Relaxed structures from a DFT study of a single Cu adatom on two layers of pseudomorphic Nb on Ta(110)

They can include metastable forms and reference structures, such as a clean host or a free molecule. Learned potentials proposed many of the starting structures, and made any amorphous part.

A clean slab (Nb32Ta48), relaxed in r2SCAN+rVV10 with the first 32 atoms held:
80
Lattice="11.4114 0 0 -3.8038 10.7588 0 0 0 24.8" pbc="T T F"
Ta 0 0 2
Ta 2.853 0 2
Ta 5.706 0 2
Ta 8.559 0 2
Ta -0.951 2.69 2
Ta 1.902 2.69 2
Ta 4.755 2.69 2
Ta 7.608 2.69 2
Ta -1.902 5.379 2
Ta 0.951 5.379 2
Ta 3.804 5.379 2
Ta 6.657 5.379 2
Ta -2.853 8.069 2
Ta 0 8.069 2
Ta 2.853 8.069 2
Ta 5.706 8.069 2
Ta 0.951 1.345 4.329
Ta 3.804 1.345 4.329
Ta 6.657 1.345 4.329
Ta 9.509 1.345 4.329
Ta 0 4.035 4.329
Ta 2.853 4.035 4.329
Ta 5.706 4.035 4.329
Ta 8.559 4.035 4.329
Ta -0.951 6.724 4.329
Ta 1.902 6.724 4.329
Ta 4.755 6.724 4.329
Ta 7.608 6.724 4.329
Ta -1.902 9.414 4.329
Ta 0.951 9.414 4.329
Ta 3.804 9.414 4.329
Ta 6.657 9.414 4.329
Ta 0 0 6.634
Ta 2.853 0 6.634
Ta 5.706 0 6.634
Ta 8.559 0 6.634
Ta -0.951 2.69 6.634
Ta 1.902 2.69 6.634
Ta 4.755 2.69 6.634
Ta 7.608 2.69 6.634
Ta -1.902 5.379 6.634
Ta 0.951 5.379 6.634
Ta 3.804 5.379 6.634
Ta 6.657 5.379 6.634
Ta -2.853 8.069 6.634
Ta 0 8.069 6.634
Ta 2.853 8.069 6.634
Ta 5.706 8.069 6.634
Nb 0.951 1.345 8.96
Nb 3.804 1.345 8.96
Nb 6.657 1.345 8.96
Nb 9.509 1.345 8.96
Nb 0 4.035 8.96
Nb 2.853 4.035 8.96
Nb 5.706 4.035 8.96
Nb 8.559 4.035 8.96
Nb -0.951 6.724 8.96
Nb 1.902 6.724 8.96
Nb 4.755 6.724 8.96
Nb 7.608 6.724 8.96
Nb -1.902 9.414 8.96
Nb 0.951 9.414 8.96
Nb 3.804 9.414 8.96
Nb 6.657 9.414 8.96
Nb 0 0 11.202
Nb 2.853 0 11.202
Nb 5.706 0 11.202
Nb 8.559 0 11.202
Nb -0.951 2.69 11.202
Nb 1.902 2.69 11.202
Nb 4.755 2.69 11.202
Nb 7.608 2.69 11.202
Nb -1.902 5.379 11.202
Nb 0.951 5.379 11.202
Nb 3.804 5.379 11.202
Nb 6.657 5.379 11.202
Nb -2.853 8.069 11.202
Nb 0 8.069 11.202
Nb 2.853 8.069 11.202
Nb 5.706 8.069 11.202

A clean slab (Nb32Ta48), relaxed in PBEsol with the first 32 atoms held:
80
Lattice="11.3674 0 0 -3.7891 10.7173 0 0 0 24.7043" pbc="T T F"
Ta 0 0 1.992
Ta 2.842 0 1.992
Ta 5.684 0 1.992
Ta 8.525 0 1.992
Ta -0.947 2.679 1.992
Ta 1.895 2.679 1.992
Ta 4.736 2.679 1.992
Ta 7.578 2.679 1.992
Ta -1.895 5.359 1.992
Ta 0.947 5.359 1.992
Ta 3.789 5.359 1.992
Ta 6.631 5.359 1.992
Ta -2.842 8.038 1.992
Ta 0 8.038 1.992
Ta 2.842 8.038 1.992
Ta 5.684 8.038 1.992
Ta 0.947 1.34 4.313
Ta 3.789 1.34 4.313
Ta 6.631 1.34 4.313
Ta 9.473 1.34 4.313
Ta 0 4.019 4.313
Ta 2.842 4.019 4.313
Ta 5.684 4.019 4.313
Ta 8.525 4.019 4.313
Ta -0.947 6.698 4.313
Ta 1.895 6.698 4.313
Ta 4.736 6.698 4.313
Ta 7.578 6.698 4.313
Ta -1.895 9.378 4.313
Ta 0.947 9.378 4.313
Ta 3.789 9.378 4.313
Ta 6.631 9.378 4.313
Ta 0 0 6.606
Ta 2.842 0 6.606
Ta 5.684 0 6.606
Ta 8.525 0 6.606
Ta -0.947 2.679 6.606
Ta 1.895 2.679 6.606
Ta 4.736 2.679 6.606
Ta 7.578 2.679 6.606
Ta -1.895 5.359 6.606
Ta 0.947 5.359 6.606
Ta 3.789 5.359 6.606
Ta 6.631 5.359 6.606
Ta -2.842 8.038 6.606
Ta 0 8.038 6.606
Ta 2.842 8.038 6.606
Ta 5.684 8.038 6.606
Nb 0.947 1.34 8.922
Nb 3.789 1.34 8.922
Nb 6.631 1.34 8.922
Nb 9.473 1.34 8.922
Nb 0 4.019 8.922
Nb 2.842 4.019 8.922
Nb 5.684 4.019 8.922
Nb 8.525 4.019 8.922
Nb -0.947 6.698 8.922
Nb 1.895 6.698 8.922
Nb 4.736 6.698 8.922
Nb 7.578 6.698 8.922
Nb -1.895 9.378 8.922
Nb 0.947 9.378 8.922
Nb 3.789 9.378 8.922
Nb 6.631 9.378 8.922
Nb 0 0 11.141
Nb 2.842 0 11.141
Nb 5.684 0 11.141
Nb 8.525 0 11.141
Nb -0.947 2.679 11.141
Nb 1.895 2.679 11.141
Nb 4.736 2.679 11.141
Nb 7.578 2.679 11.141
Nb -1.895 5.359 11.141
Nb 0.947 5.359 11.141
Nb 3.789 5.359 11.141
Nb 6.631 5.359 11.141
Nb -2.842 8.038 11.141
Nb 0 8.038 11.141
Nb 2.842 8.038 11.141
Nb 5.684 8.038 11.141

A clean slab (Nb32Ta48), relaxed in RPBE with the first 32 atoms held:
80
Lattice="11.5673 0 0 -3.8558 10.9058 0 0 0 25.1388" pbc="T T F"
Ta 0 0 2.027
Ta 2.892 0 2.027
Ta 5.784 0 2.027
Ta 8.675 0 2.027
Ta -0.964 2.726 2.027
Ta 1.928 2.726 2.027
Ta 4.82 2.726 2.027
Ta 7.712 2.726 2.027
Ta -1.928 5.453 2.027
Ta 0.964 5.453 2.027
Ta 3.856 5.453 2.027
Ta 6.748 5.453 2.027
Ta -2.892 8.179 2.027
Ta 0 8.179 2.027
Ta 2.892 8.179 2.027
Ta 5.784 8.179 2.027
Ta 0.964 1.363 4.389
Ta 3.856 1.363 4.389
Ta 6.748 1.363 4.389
Ta 9.639 1.363 4.389
Ta 0 4.09 4.389
Ta 2.892 4.09 4.389
Ta 5.784 4.09 4.389
Ta 8.675 4.09 4.389
Ta -0.964 6.816 4.389
Ta 1.928 6.816 4.389
Ta 4.82 6.816 4.389
Ta 7.712 6.816 4.389
Ta -1.928 9.543 4.389
Ta 0.964 9.543 4.389
Ta 3.856 9.543 4.389
Ta 6.748 9.543 4.389
Ta 0 0 6.723
Ta 2.892 0 6.723
Ta 5.784 0 6.723
Ta 8.675 0 6.723
Ta -0.964 2.726 6.723
Ta 1.928 2.726 6.723
Ta 4.82 2.726 6.723
Ta 7.712 2.726 6.723
Ta -1.928 5.453 6.723
Ta 0.964 5.453 6.723
Ta 3.856 5.453 6.723
Ta 6.748 5.453 6.723
Ta -2.892 8.179 6.723
Ta 0 8.179 6.723
Ta 2.892 8.179 6.723
Ta 5.784 8.179 6.723
Nb 0.964 1.363 9.078
Nb 3.856 1.363 9.078
Nb 6.748 1.363 9.078
Nb 9.639 1.363 9.078
Nb 0 4.09 9.078
Nb 2.892 4.09 9.078
Nb 5.784 4.09 9.078
Nb 8.675 4.09 9.078
Nb -0.964 6.816 9.078
Nb 1.928 6.816 9.078
Nb 4.82 6.816 9.078
Nb 7.712 6.816 9.078
Nb -1.928 9.543 9.078
Nb 0.964 9.543 9.078
Nb 3.856 9.543 9.078
Nb 6.748 9.543 9.078
Nb 0 0 11.323
Nb 2.892 0 11.323
Nb 5.784 0 11.323
Nb 8.675 0 11.323
Nb -0.964 2.726 11.323
Nb 1.928 2.726 11.323
Nb 4.82 2.726 11.323
Nb 7.712 2.726 11.323
Nb -1.928 5.453 11.323
Nb 0.964 5.453 11.323
Nb 3.856 5.453 11.323
Nb 6.748 5.453 11.323
Nb -2.892 8.179 11.323
Nb 0 8.179 11.323
Nb 2.892 8.179 11.323
Nb 5.784 8.179 11.323
